Relaxed point defects in CsCaSb (P4/nmm)

Each is one defect in a periodic cell, named by the atoms that it adds and removes. Nearby atoms may have rearranged, and its site needn't be the most stable one. Unless it was free, the lattice is the bulk crystal's, which may come from another functional.

One Sb vacancy (Ca16Cs16Sb15, charge +3), relaxed in r2SCAN+rVV10:
47
Lattice="0 10.8164 -8.7358 10.8164 0 -8.7358 -10.8164 0 -8.7358" pbc="T T T"
Cs -1.539 9.274 -22.941
Cs 1.359 6.889 -20.725
Sb -1.34 4.041 -19.101
Sb -6.771 9.474 -19.102
Sb -1.349 9.464 -19.098
Sb 4.053 9.465 -19.096
Ca 1.356 4.316 -17.701
Ca -4.089 4.073 -17.445
Ca -6.742 6.725 -17.444
Ca -1.372 6.791 -17.445
Ca 4.079 6.788 -17.444
Ca -4.022 9.443 -17.445
Ca 1.351 9.443 -17.445
Ca 6.729 9.442 -17.444
Sb 1.352 6.708 -15.807
Sb -4.056 6.758 -15.805
Sb 6.76 6.76 -15.799
Cs -6.783 4.031 -14.248
Cs -1.536 4.238 -14.212
Cs 4.241 4.241 -14.205
Cs -6.574 9.278 -14.211
Cs -1.33 9.486 -14.247
Cs 4.036 9.482 -14.245
Cs 6.631 1.347 -11.988
Cs -3.925 1.352 -11.989
Cs 1.348 6.627 -11.987
Cs -4.055 6.756 -11.9
Cs 6.759 6.757 -11.882
Cs 1.351 1.349 -11.81
Sb -6.768 4.045 -10.365
Sb -1.35 4.05 -10.36
Sb 4.054 4.052 -10.363
Sb -1.344 9.47 -10.365
Ca 9.202 1.346 -8.963
Ca -6.498 1.353 -8.964
Ca 1.348 9.199 -8.965
Ca -1.372 1.349 -8.709
Ca 4.075 1.351 -8.71
Ca -4.025 4.077 -8.707
Ca 1.353 4.074 -8.709
Ca -1.373 6.727 -8.709
Sb -4.106 1.349 -7.07
Sb 1.352 1.351 -7.139
Sb 6.809 1.351 -7.07
Sb 1.353 6.809 -7.07
Cs -1.334 4.037 -5.509
Cs 1.352 1.35 -3.345

One interstitial Sb atom (Ca16Cs16Sb17, charge +1), relaxed in r2SCAN+rVV10:
49
Lattice="0 10.8164 -8.7358 10.8164 0 -8.7358 -10.8164 0 -8.7358" pbc="T T T"
Cs -1.356 9.489 -22.975
Cs 0.987 6.781 -20.611
Sb -6.764 9.43 -19.301
Sb -1.34 4.076 -19.088
Sb -1.502 9.499 -19.038
Sb 4.054 9.575 -18.945
Ca 1.408 4.252 -17.582
Ca -1.302 1.378 -17.516
Ca -4.046 4.068 -17.469
Ca 1.283 9.517 -17.474
Ca 6.823 9.52 -17.47
Ca -1.407 6.809 -17.421
Ca 4.051 6.888 -17.44
Ca -9.244 9.509 -17.334
Ca -4.28 9.505 -17.338
Sb 1.568 1.579 -15.925
Sb -4.058 6.748 -15.794
Sb 1.324 6.828 -15.823
Sb 6.779 6.828 -15.827
Cs 4.051 9.507 -14.369
Cs -6.764 3.944 -14.322
Cs -1.298 4.115 -14.242
Cs 4.048 4.284 -14.217
Cs -1.353 9.485 -14.241
Cs -6.761 7.972 -13.552
Cs -3.95 1.34 -12.015
Cs 1.556 1.335 -11.97
Cs 6.549 1.338 -11.976
Cs -3.698 6.791 -11.861
Cs 1.387 6.802 -11.923
Cs 6.72 6.799 -11.932
Sb -6.764 4.3 -10.546
Sb -1.372 4.074 -10.338
Sb 4.054 4.064 -10.331
Sb -1.209 9.504 -10.296
Ca -6.767 1.451 -9.279
Ca -1.409 1.371 -8.781
Ca -4.122 4.251 -8.845
Ca 1.338 4.066 -8.731
Ca -1.303 6.811 -8.681
Ca 4.053 6.765 -8.747
Ca 4.052 1.413 -8.616
Sb -4.287 1.573 -7.192
Sb 1.243 1.384 -7.095
Sb 6.862 1.387 -7.095
Sb 1.35 6.749 -7.056
Sb -6.768 0.382 -6.257
Cs -1.419 4.105 -5.528
Cs 1.235 1.342 -3.284

One interstitial Sb atom (Ca16Cs16Sb17, charge +3), loosely relaxed in r2SCAN+rVV10:
49
Lattice="0 10.8164 -8.7358 10.8164 0 -8.7358 -10.8164 0 -8.7358" pbc="T T T"
Cs -1.305 9.446 -23.046
Cs 1.332 6.86 -20.645
Sb -1.355 4.071 -19.124
Sb 4.048 9.431 -19.082
Sb -1.388 9.489 -19.092
Ca -4.145 9.274 -17.617
Ca 1.228 4.156 -17.475
Ca 1.323 9.481 -17.473
Ca 6.764 9.48 -17.465
Ca -4.044 4.044 -17.438
Ca -1.382 6.777 -17.425
Ca 4.045 6.817 -17.351
Sb 1.709 1.32 -16.069
Sb 4.057 3.077 -15.978
Sb -4.069 6.756 -15.778
Sb 1.297 6.784 -15.811
Sb 6.793 6.766 -15.817
Cs 4.036 9.641 -14.371
Cs -1.401 4.111 -14.258
Cs -1.426 9.458 -14.257
Cs -6.773 4.008 -14.217
Cs -6.761 9.398 -14.245
Cs 4.03 5.659 -13.457
Cs -3.798 1.306 -12.051
Cs 1.511 1.436 -12.017
Cs 6.591 1.44 -11.999
Cs 0.921 6.791 -11.929
Cs 7.179 6.783 -11.934
Cs -4.063 6.852 -11.9
Sb 4.053 9.017 -10.672
Sb -1.36 4.068 -10.392
Sb -1.329 9.501 -10.313
Sb 4.05 3.93 -10.231
Sb -6.773 3.966 -10.15
Ca -6.759 0.931 -9.51
Ca 1.436 9.273 -8.87
Ca -1.36 1.378 -8.814
Ca 9.459 1.39 -8.792
Ca -3.95 4.146 -8.756
Ca 1.326 4.042 -8.707
Ca 4.05 6.6 -8.685
Ca -1.334 6.772 -8.688
Ca 4.046 1.286 -8.637
Sb -4.406 1.313 -7.341
Sb 1.248 1.347 -7.087
Sb 6.842 1.349 -7.085
Sb 1.351 6.752 -7.044
Cs -1.335 4.092 -5.521
Cs 1.079 1.321 -3.307

One interstitial Sb atom (Ca16Cs16Sb17, charge -1), relaxed in r2SCAN+rVV10:
49
Lattice="0 10.8164 -8.7358 10.8164 0 -8.7358 -10.8164 0 -8.7358" pbc="T T T"
Cs -1.384 9.432 -23.068
Cs 1.388 6.693 -20.684
Sb -6.678 9.422 -19.179
Sb -1.294 9.437 -19.164
Sb 4.068 9.456 -19.167
Sb -1.271 4.119 -19.115
Ca 6.762 9.459 -17.571
Ca -3.99 4.078 -17.461
Ca 4.069 6.734 -17.538
Ca -3.998 9.439 -17.506
Ca 1.387 9.503 -17.525
Ca -6.706 6.771 -17.444
Ca -1.276 6.77 -17.426
Ca 1.496 4.014 -17.266
Sb 1.027 0.963 -16.161
Sb 6.794 6.816 -15.872
Sb 1.392 6.894 -15.863
Sb -3.995 6.768 -15.829
Sb 2.78 2.605 -14.745
Cs -1.142 3.81 -14.339
Cs -6.722 4.063 -14.35
Cs -1.344 9.546 -14.31
Cs -6.935 9.58 -14.345
Cs 4.061 9.569 -14.308
Cs 4.225 5.427 -13.696
Cs 6.198 1.527 -12.268
Cs 1.066 6.592 -12.026
Cs -4.065 6.702 -12
Cs -4.071 1.374 -11.924
Cs 7.105 6.877 -11.88
Cs 1.32 1.323 -11.742
Sb -6.752 4.028 -10.473
Sb -1.381 9.377 -10.502
Sb -1.397 4.052 -10.38
Sb 4.077 4.073 -10.207
Ca 9.299 1.336 -9.055
Ca 1.376 9.247 -9.019
Ca -1.286 1.334 -8.823
Ca -1.371 6.733 -8.752
Ca 4.093 1.339 -8.727
Ca -4.126 4.032 -8.677
Ca 1.341 4.065 -8.727
Ca -6.746 1.384 -8.605
Sb -3.905 1.279 -7.223
Sb 6.793 1.327 -7.133
Sb 1.382 1.364 -7.108
Sb 1.345 6.744 -7.115
Cs -1.342 3.957 -5.543
Cs 1.429 1.399 -3.18

One interstitial Sb atom (Ca16Cs16Sb17, charge -3), relaxed in r2SCAN+rVV10:
49
Lattice="0 10.8164 -8.7358 10.8164 0 -8.7358 -10.8164 0 -8.7358" pbc="T T T"
Cs -1.489 9.481 -23.079
Cs 1.37 6.625 -20.602
Sb -1.358 4.152 -19.186
Sb -1.345 9.365 -19.187
Sb 4.057 9.034 -18.928
Sb -6.764 9.615 -18.895
Ca -1.352 6.759 -17.469
Ca 1.395 9.403 -17.53
Ca 6.719 9.405 -17.531
Ca 1.293 4.015 -17.414
Ca -9.525 9.505 -17.417
Ca -3.997 9.503 -17.417
Ca 4.058 6.553 -17.239
Ca -6.763 6.969 -17.235
Sb 0.921 1.352 -16.021
Sb -3.96 6.769 -15.757
Sb 1.256 6.752 -15.758
Sb 6.857 6.753 -15.758
Cs -6.766 3.86 -14.467
Cs 4.06 9.661 -14.466
Cs -1.491 4.034 -14.346
Cs -1.211 9.485 -14.35
Cs 4.053 4.754 -13.827
Cs -6.762 8.783 -13.836
Sb 4.062 1.36 -13.103
Cs 7.462 1.347 -12.372
Cs 0.664 1.351 -12.365
Cs -4.079 6.625 -11.862
Cs 1.373 6.897 -11.858
Cs 6.747 6.89 -11.864
Cs -4.253 1.347 -11.747
Sb -1.345 4.152 -10.452
Sb -1.36 9.368 -10.451
Sb -6.758 3.904 -10.159
Sb 4.053 4.488 -10.185
Ca 4.059 1.354 -9.934
Ca -1.142 1.349 -8.979
Ca 9.255 1.353 -8.976
Ca 1.391 4.115 -8.793
Ca 6.717 4.117 -8.793
Ca -3.996 4.015 -8.682
Ca -1.353 6.76 -8.74
Ca -6.759 1.356 -7.539
Sb -3.624 1.35 -7.29
Sb 1.499 1.348 -7.313
Sb 6.611 1.355 -7.313
Sb 1.253 6.768 -7.021
Cs -1.22 4.042 -5.608
Cs 1.549 1.356 -3.011

One interstitial Sb atom (Ca16Cs16Sb17, charge +2, atomic moments summing to 0.4 μB), relaxed in r2SCAN+rVV10:
49
Lattice="0 10.8164 -8.7358 10.8164 0 -8.7358 -10.8164 0 -8.7358" pbc="T T T"
Cs -1.367 9.478 -22.971
Cs 0.95 6.791 -20.614
Sb -6.766 9.451 -19.209
Sb -1.336 4.073 -19.078
Sb -1.481 9.508 -19.036
Sb 4.053 9.592 -18.97
Ca 1.416 4.269 -17.594
Ca -1.329 1.385 -17.507
Ca -4.047 4.074 -17.463
Ca -6.762 6.752 -17.451
Ca 4.051 6.902 -17.451
Ca 1.294 9.517 -17.46
Ca 6.81 9.52 -17.458
Ca -1.393 6.802 -17.408
Ca -9.329 9.475 -17.374
Ca -4.202 9.473 -17.376
Sb 1.615 1.553 -15.928
Sb -4.053 6.758 -15.794
Sb 1.337 6.826 -15.811
Sb 6.765 6.827 -15.813
Cs -6.766 3.927 -14.331
Cs 4.051 9.518 -14.322
Cs -1.304 4.121 -14.241
Cs 4.053 4.284 -14.214
Cs -1.344 9.478 -14.236
Cs -6.761 7.862 -13.503
Cs 6.592 1.343 -11.954
Cs -3.909 1.373 -12.029
Cs 1.517 1.337 -11.95
Cs -3.655 6.796 -11.873
Cs 1.369 6.789 -11.913
Cs 6.739 6.781 -11.92
Sb -6.766 4.339 -10.582
Sb -1.378 4.072 -10.326
Sb 4.054 4.079 -10.338
Sb -1.235 9.516 -10.297
Ca -6.766 1.528 -9.342
Ca -4.134 4.272 -8.858
Ca -1.383 1.378 -8.774
Ca 1.339 4.073 -8.729
Ca -1.319 6.807 -8.67
Ca 4.052 1.426 -8.628
Sb -4.328 1.555 -7.194
Sb 1.253 1.385 -7.094
Sb 6.85 1.388 -7.091
Sb 1.344 6.759 -7.059
Sb -6.762 0.275 -6.368
Cs -1.407 4.116 -5.53
Cs 1.193 1.375 -3.295

One interstitial Ca atom (Ca17Cs16Sb16, charge +2), relaxed in r2SCAN+rVV10:
49
Lattice="0 10.8164 -8.7358 10.8164 0 -8.7358 -10.8164 0 -8.7358" pbc="T T T"
Cs -1.26 9.501 -23.011
Cs 1.363 6.771 -20.714
Sb -6.773 9.188 -19.312
Sb -1.421 3.99 -19.158
Sb 4.032 9.446 -19.13
Sb -1.315 9.406 -19.035
Ca 1.243 4 -17.692
Ca 4.045 6.76 -17.581
Ca -4.097 9.348 -17.537
Ca -1.334 6.676 -17.388
Ca 1.37 9.39 -17.425
Ca 6.708 9.4 -17.443
Sb 1.53 1.362 -15.984
Sb 1.454 6.528 -15.825
Sb 6.643 6.578 -15.829
Sb -4.063 6.716 -15.826
Ca 3.983 3.494 -15.619
Cs 4.042 9.775 -14.36
Cs -1.313 3.929 -14.308
Cs -6.786 9.455 -14.289
Cs -1.517 9.523 -14.291
Cs -6.796 4.011 -14.22
Cs 4.053 6.26 -13.16
Cs -3.922 1.284 -12.003
Cs 1.44 1.368 -11.981
Cs 6.63 1.371 -11.98
Cs -4.097 6.758 -11.979
Cs 0.723 6.766 -11.949
Cs 7.367 6.771 -11.941
Sb 4.032 3.945 -10.353
Sb -1.337 3.992 -10.42
Sb -6.776 3.977 -10.31
Sb -1.423 9.413 -10.325
Ca -6.776 1.079 -9.184
Ca -3.993 4.011 -8.907
Ca -1.386 1.311 -8.758
Ca 9.447 1.304 -8.76
Ca 1.352 9.351 -8.807
Ca 4.033 1.296 -8.715
Ca 1.327 4.01 -8.735
Ca 6.735 4.006 -8.729
Ca 4.035 6.64 -8.723
Ca -1.407 6.688 -8.671
Sb -4.296 1.364 -7.228
Sb 1.286 1.305 -7.1
Sb 6.78 1.303 -7.097
Sb 1.313 6.721 -7.093
Cs -1.429 3.939 -5.574
Cs 1.172 1.246 -3.273

One interstitial Ca atom (Ca17Cs16Sb16, charge +1, atomic moments summing to 0.2 μB), relaxed in r2SCAN+rVV10:
49
Lattice="0 10.8164 -8.7358 10.8164 0 -8.7358 -10.8164 0 -8.7358" pbc="T T T"
Cs -1.249 9.507 -23.038
Cs 1.375 6.751 -20.696
Sb -6.779 9.187 -19.335
Sb -1.368 4.01 -19.132
Sb -1.325 9.413 -19.113
Sb 4.035 9.42 -19.101
Ca 1.307 4.032 -17.577
Ca -4.094 9.331 -17.591
Ca 4.034 6.716 -17.471
Ca 1.349 9.422 -17.468
Ca 6.721 9.417 -17.469
Ca -1.345 6.709 -17.421
Sb 1.492 1.276 -16.032
Sb -4.055 6.733 -15.82
Sb 1.351 6.676 -15.824
Sb 6.713 6.667 -15.821
Ca 4.042 3.095 -15.272
Cs 4.04 9.758 -14.371
Cs -1.305 3.939 -14.314
Cs -6.782 4.025 -14.271
Cs -6.783 9.434 -14.283
Cs -1.491 9.503 -14.315
Cs 4.024 6.222 -13.207
Cs -3.922 1.303 -12.01
Cs 1.514 1.444 -12.006
Cs 6.562 1.442 -11.999
Cs -4.129 6.749 -11.961
Cs 0.73 6.735 -11.955
Cs 7.323 6.729 -11.95
Sb -6.78 4.003 -10.374
Sb -1.374 4.006 -10.396
Sb -1.425 9.416 -10.381
Sb 4.037 3.971 -10.253
Ca -6.782 1.109 -9.233
Ca 1.345 9.33 -8.858
Ca -1.383 1.298 -8.8
Ca 9.455 1.299 -8.802
Ca -4.051 4.032 -8.845
Ca 4.035 1.301 -8.699
Ca 1.318 4.026 -8.717
Ca 6.754 4.023 -8.716
Ca -1.406 6.711 -8.686
Ca 4.033 6.66 -8.702
Sb -4.237 1.277 -7.296
Sb 1.273 1.318 -7.108
Sb 6.799 1.312 -7.109
Sb 1.303 6.737 -7.084
Cs -1.454 3.943 -5.576
Cs 1.172 1.306 -3.28

Sb in place of one Cs atom (Ca16Cs15Sb17, charge +2), relaxed in r2SCAN+rVV10:
48
Lattice="0 10.8164 -8.7358 10.8164 0 -8.7358 -10.8164 0 -8.7358" pbc="T T T"
Cs -1.056 9.806 -22.862
Cs 1.357 6.712 -20.678
Sb -1.429 4.034 -19.207
Sb -6.772 9.414 -19.245
Sb -1.446 9.417 -19.093
Sb 4.165 9.402 -19.092
Ca 1.356 9.367 -17.737
Ca 1.356 4.07 -17.643
Ca -1.384 6.697 -17.511
Ca 4.1 6.692 -17.508
Ca -4.152 9.404 -17.469
Ca 6.858 9.398 -17.462
Ca -6.836 6.861 -17.428
Sb 1.354 1.408 -16.05
Sb -4.118 6.661 -15.935
Sb 1.357 6.747 -15.946
Sb 6.819 6.665 -15.888
Cs -1.373 9.318 -14.391
Cs 4.101 9.29 -14.375
Cs -1.171 3.886 -14.277
Cs 3.877 3.89 -14.266
Cs -6.541 4.065 -14.248
Cs -7.046 9.794 -14.144
Cs -4.109 6.862 -12.075
Cs -4.047 1.224 -12.009
Cs 6.751 1.218 -12.007
Cs 1.345 6.733 -12.04
Cs 6.82 6.85 -12.006
Sb -6.679 4.037 -10.477
Sb -1.343 9.412 -10.512
Sb 1.355 2.068 -10.443
Sb 3.708 3.939 -10.28
Sb -1.022 3.95 -10.291
Ca -6.759 1.331 -8.873
Ca 9.463 1.326 -8.872
Ca 1.35 9.537 -8.878
Ca -4.051 3.992 -8.766
Ca 6.759 3.98 -8.769
Ca -1.497 1.217 -8.736
Ca 4.201 1.201 -8.732
Ca -1.286 6.857 -8.686
Ca 1.337 4.329 -8.202
Sb 1.354 1.339 -7.428
Sb -4.116 1.326 -7.121
Sb 6.817 1.319 -7.117
Sb 1.347 7.028 -6.966
Cs -1.576 4.072 -5.502
Cs 1.356 1.348 -3.351

Sb in place of one Cs atom (Ca16Cs15Sb17, charge -2), loosely relaxed in r2SCAN+rVV10:
48
Lattice="0 10.8164 -8.7358 10.8164 0 -8.7358 -10.8164 0 -8.7358" pbc="T T T"
Cs -1.267 9.546 -22.973
Cs 1.37 6.736 -20.708
Sb -1.399 4.044 -19.182
Sb -6.769 9.414 -19.182
Sb -1.434 9.378 -19.12
Sb 4.116 9.251 -19.021
Ca 1.332 9.498 -17.615
Ca 1.292 4.039 -17.549
Ca 6.75 9.394 -17.452
Ca -1.382 6.716 -17.443
Ca 4.044 6.669 -17.399
Ca -4.097 9.43 -17.445
Ca -3.957 4.018 -17.314
Ca -6.796 6.857 -17.313
Sb 1.297 1.293 -16.091
Sb 1.312 6.749 -15.864
Sb -4.068 6.746 -15.8
Sb 6.74 6.737 -15.747
Cs -6.845 3.971 -14.361
Cs 4.035 4.032 -14.437
Cs 3.989 9.484 -14.353
Cs -1.364 9.452 -14.304
Cs -0.75 3.639 -13.934
Cs -7.171 10.066 -13.933
Cs -4.079 1.362 -11.973
Cs -4.109 6.704 -11.984
Cs 6.546 1.441 -11.945
Cs 1.443 6.54 -11.946
Cs 6.789 6.784 -11.93
Sb 2.473 2.47 -11.559
Sb -6.796 4.018 -10.413
Sb -1.412 9.401 -10.45
Sb -1.563 4.114 -10.286
Sb 4.279 4.277 -10.272
Ca 3.914 1.305 -8.993
Ca 1.307 3.911 -8.993
Ca -1.313 1.33 -8.882
Ca -6.774 1.289 -8.814
Ca 9.393 1.301 -8.847
Ca 1.304 9.391 -8.848
Ca -4.145 4.041 -8.665
Ca -1.421 6.747 -8.717
Sb -4.063 1.308 -7.13
Sb 1.32 1.318 -7.063
Sb 6.707 1.283 -7.136
Sb 1.284 6.705 -7.138
Cs -1.331 3.988 -5.618
Cs 1.309 1.305 -3.185

Sb in place of one Cs atom (Ca16Cs15Sb17, charge -4), loosely relaxed in r2SCAN+rVV10:
48
Lattice="0 10.8164 -8.7358 10.8164 0 -8.7358 -10.8164 0 -8.7358" pbc="T T T"
Cs -0.881 9.934 -22.648
Cs 1.364 6.732 -20.693
Sb -1.354 4.057 -19.181
Sb -6.758 9.459 -19.181
Sb -1.608 9.207 -19.009
Sb 4.32 9.202 -19.02
Ca 1.355 9.716 -18.03
Ca 1.353 4.101 -17.544
Ca -3.98 4.08 -17.34
Ca -1.376 6.683 -17.34
Ca 4.093 6.686 -17.333
Ca -6.732 6.833 -17.34
Ca -4.131 9.438 -17.34
Ca 6.836 9.426 -17.334
Sb 1.354 1.35 -16.175
Sb 1.355 6.785 -15.862
Sb -4.054 6.758 -15.702
Sb 6.761 6.759 -15.663
Cs -6.862 3.951 -14.467
Cs -1.248 9.568 -14.466
Cs 3.96 9.56 -14.455
Cs -0.872 3.57 -13.907
Cs 3.585 3.579 -13.907
Cs -7.241 9.943 -13.909
Cs 6.787 1.34 -11.957
Cs -4.082 1.358 -11.954
Cs 1.345 6.782 -11.958
Cs -4.054 6.757 -11.946
Cs 6.76 6.757 -11.904
Sb 1.352 1.348 -11.446
Sb -6.754 4.061 -10.442
Sb -1.358 9.456 -10.445
Sb -1.613 4.317 -10.282
Sb 4.314 4.31 -10.274
Ca -1.095 1.352 -9.295
Ca 3.802 1.35 -9.293
Ca 1.352 3.802 -9.291
Ca 9.42 1.348 -8.81
Ca -6.712 1.351 -8.81
Ca 1.35 9.416 -8.81
Ca -4.129 4.09 -8.597
Ca -1.389 6.834 -8.598
Sb 1.352 1.349 -7.108
Sb 6.736 1.347 -7.128
Sb -4.03 1.352 -7.126
Sb 1.35 6.731 -7.13
Cs -1.256 3.958 -5.72
Cs 1.354 1.35 -3.16

Sb in place of one Cs atom (Ca16Cs15Sb17, charge +1, atomic moments summing to 0.4 μB), loosely relaxed in r2SCAN+rVV10:
48
Lattice="0 10.8164 -8.7358 10.8164 0 -8.7358 -10.8164 0 -8.7358" pbc="T T T"
Cs -1.059 9.787 -22.855
Cs 1.36 6.702 -20.676
Sb -1.411 4.03 -19.207
Sb -6.77 9.412 -19.227
Sb -1.468 9.393 -19.089
Sb 4.193 9.371 -19.095
Ca 1.36 9.419 -17.769
Ca 1.354 4.067 -17.625
Ca -1.384 6.699 -17.505
Ca 4.099 6.693 -17.497
Ca -4.14 9.402 -17.455
Ca -6.816 6.831 -17.428
Ca 6.852 9.391 -17.449
Sb 1.353 1.395 -16.045
Sb 1.356 6.762 -15.953
Sb -4.101 6.669 -15.896
Sb 6.801 6.673 -15.849
Cs -1.343 9.349 -14.399
Cs 4.065 9.325 -14.377
Cs -1.172 3.88 -14.268
Cs 3.876 3.878 -14.255
Cs -6.588 4.05 -14.272
Cs -7.047 9.782 -14.133
Cs -4.044 1.244 -12
Cs 6.752 1.226 -12.005
Cs 1.342 6.716 -12.029
Cs -4.066 6.809 -12.036
Cs 6.777 6.811 -11.989
Sb -6.7 4.032 -10.474
Sb -1.343 9.414 -10.5
Sb 1.373 2.168 -10.444
Sb -1.188 4.027 -10.34
Sb 3.864 3.997 -10.316
Ca -6.757 1.329 -8.864
Ca 9.464 1.324 -8.865
Ca 1.349 9.509 -8.86
Ca 4.18 1.215 -8.768
Ca -1.465 1.25 -8.784
Ca -4.057 4.01 -8.766
Ca 6.765 3.993 -8.768
Ca -1.315 6.831 -8.693
Ca 1.33 4.293 -8.334
Sb 1.355 1.313 -7.349
Sb -4.099 1.327 -7.127
Sb 6.808 1.317 -7.121
Sb 1.345 6.974 -6.979
Cs -1.536 4.058 -5.525
Cs 1.354 1.346 -3.336

Sb in place of one Cs atom (Ca16Cs15Sb17, charge -1, atomic moments summing to 0.4 μB), loosely relaxed in r2SCAN+rVV10:
48
Lattice="0 10.8164 -8.7358 10.8164 0 -8.7358 -10.8164 0 -8.7358" pbc="T T T"
Cs -1.224 9.59 -22.966
Cs 1.334 6.756 -20.702
Sb -1.413 4.047 -19.17
Sb -6.767 9.4 -19.169
Sb -1.426 9.386 -19.119
Sb 4.106 9.369 -19.072
Ca 1.314 4.048 -17.572
Ca 1.329 9.519 -17.608
Ca -1.382 6.721 -17.453
Ca 4.049 6.713 -17.456
Ca -4.092 9.431 -17.454
Ca 6.76 9.419 -17.455
Ca -3.988 4.011 -17.357
Ca -6.802 6.826 -17.356
Sb 1.319 1.316 -16.075
Sb 1.332 6.755 -15.89
Sb -4.089 6.724 -15.828
Sb 6.741 6.738 -15.797
Cs 3.975 3.973 -14.395
Cs -6.81 4.006 -14.283
Cs 3.996 9.429 -14.318
Cs -1.362 9.453 -14.322
Cs -0.922 3.721 -14.088
Cs -7.091 9.894 -14.088
Cs -4.057 1.329 -11.966
Cs 6.636 1.357 -11.968
Cs 1.361 6.632 -11.967
Cs -4.075 6.737 -11.996
Cs 6.786 6.782 -11.965
Sb 2.309 2.305 -11.389
Sb -6.768 4.047 -10.425
Sb 4.183 4.181 -10.354
Sb -1.402 9.412 -10.447
Sb -1.443 4.104 -10.336
Ca -1.295 1.326 -8.873
Ca -6.766 1.312 -8.836
Ca 3.932 1.304 -8.793
Ca 9.414 1.314 -8.836
Ca 1.307 3.929 -8.794
Ca 1.316 9.411 -8.836
Ca -4.101 4.046 -8.721
Ca -1.394 6.758 -8.719
Sb -4.058 1.329 -7.155
Sb 6.723 1.304 -7.119
Sb 1.307 6.72 -7.119
Sb 1.306 1.305 -6.986
Cs -1.385 3.995 -5.583
Cs 1.316 1.312 -3.153

Sb in place of one Cs atom (Ca16Cs15Sb17, charge -3, atomic moments summing to 0.4 μB), relaxed in r2SCAN+rVV10:
48
Lattice="0 10.8164 -8.7358 10.8164 0 -8.7358 -10.8164 0 -8.7358" pbc="T T T"
Cs -0.939 9.898 -22.715
Cs 1.344 6.746 -20.695
Sb -1.367 4.057 -19.173
Sb -6.743 9.459 -19.173
Sb 4.198 9.266 -19.065
Sb -1.545 9.213 -19.032
Ca 1.33 9.631 -17.787
Ca 1.357 4.09 -17.565
Ca -4.013 4.08 -17.37
Ca -1.383 6.676 -17.35
Ca 4.082 6.69 -17.373
Ca -4.097 9.434 -17.369
Ca 6.789 9.441 -17.393
Ca -6.726 6.841 -17.349
Sb 1.352 1.351 -16.161
Sb 1.359 6.779 -15.864
Sb -4.054 6.756 -15.705
Sb 6.761 6.759 -15.731
Cs -6.823 3.967 -14.405
Cs 3.998 9.544 -14.401
Cs -1.289 9.55 -14.405
Cs -0.951 3.624 -14.029
Cs 3.644 3.618 -13.978
Cs -7.161 9.892 -14.031
Cs -4.058 1.341 -11.967
Cs 6.763 1.357 -11.966
Cs 1.364 6.77 -11.959
Cs -4.055 6.758 -11.949
Cs 6.761 6.758 -11.935
Sb 1.352 1.351 -11.41
Sb -6.734 4.066 -10.445
Sb -1.377 9.449 -10.446
Sb -1.492 4.25 -10.328
Sb 4.251 4.304 -10.295
Ca -1.091 1.322 -9.216
Ca 3.796 1.378 -9.217
Ca 1.376 3.887 -9.049
Ca 9.416 1.345 -8.821
Ca -6.71 1.354 -8.82
Ca 1.348 9.427 -8.83
Ca -4.084 4.077 -8.657
Ca -1.377 6.826 -8.637
Sb 6.716 1.343 -7.152
Sb -4.01 1.357 -7.152
Sb 1.347 6.738 -7.129
Sb 1.353 1.35 -7.026
Cs -1.295 3.974 -5.665
Cs 1.354 1.349 -3.14

Sb in place of one Ca atom (Ca15Cs16Sb17, charge -1), relaxed in r2SCAN+rVV10:
48
Lattice="0 10.8164 -8.7358 10.8164 0 -8.7358 -10.8164 0 -8.7358" pbc="T T T"
Cs -1.357 9.427 -22.974
Cs 1.373 6.799 -20.696
Sb -6.778 9.414 -19.225
Sb -1.352 4.052 -19.083
Sb 4.076 9.43 -19.124
Sb -1.4 9.475 -19.077
Ca 1.381 3.936 -17.535
Ca 4.069 6.719 -17.472
Ca -6.757 6.791 -17.465
Ca -1.37 6.776 -17.471
Ca 1.362 9.429 -17.485
Ca -9.472 9.533 -17.509
Ca -4.055 4.081 -17.446
Ca 6.76 9.427 -17.447
Ca -4.165 9.679 -17.398
Sb 1.359 6.684 -15.877
Sb 6.747 6.695 -15.83
Sb -4.071 6.826 -15.846
Sb 1.212 1.313 -15.587
Cs 4.104 3.74 -14.378
Cs -6.701 9.758 -14.362
Cs -6.765 4.08 -14.327
Cs -1.336 4.054 -14.263
Cs -1.3 9.411 -14.255
Cs 4.056 9.431 -14.332
Cs 1.351 6.713 -11.977
Cs -4.135 1.353 -11.895
Cs -4.047 6.741 -11.948
Cs 6.743 6.767 -11.92
Cs 1.321 1.34 -11.775
Cs 6.825 1.348 -11.815
Sb -6.746 4.117 -10.496
Sb -1.391 4.032 -10.357
Sb 4.073 4.088 -10.394
Sb -1.361 9.448 -10.357
Sb -7.405 1.32 -9.084
Ca 4.111 1.349 -8.8
Ca 1.361 4.073 -8.753
Ca -1.273 1.349 -8.677
Ca 9.451 1.341 -8.726
Ca -4.151 3.849 -8.668
Ca -1.379 6.723 -8.737
Sb 1.47 1.343 -7.171
Sb 6.762 1.345 -7.083
Sb 1.353 6.804 -7.133
Sb -3.685 1.356 -6.809
Cs -1.305 4.121 -5.501
Cs 1.24 1.34 -3.368
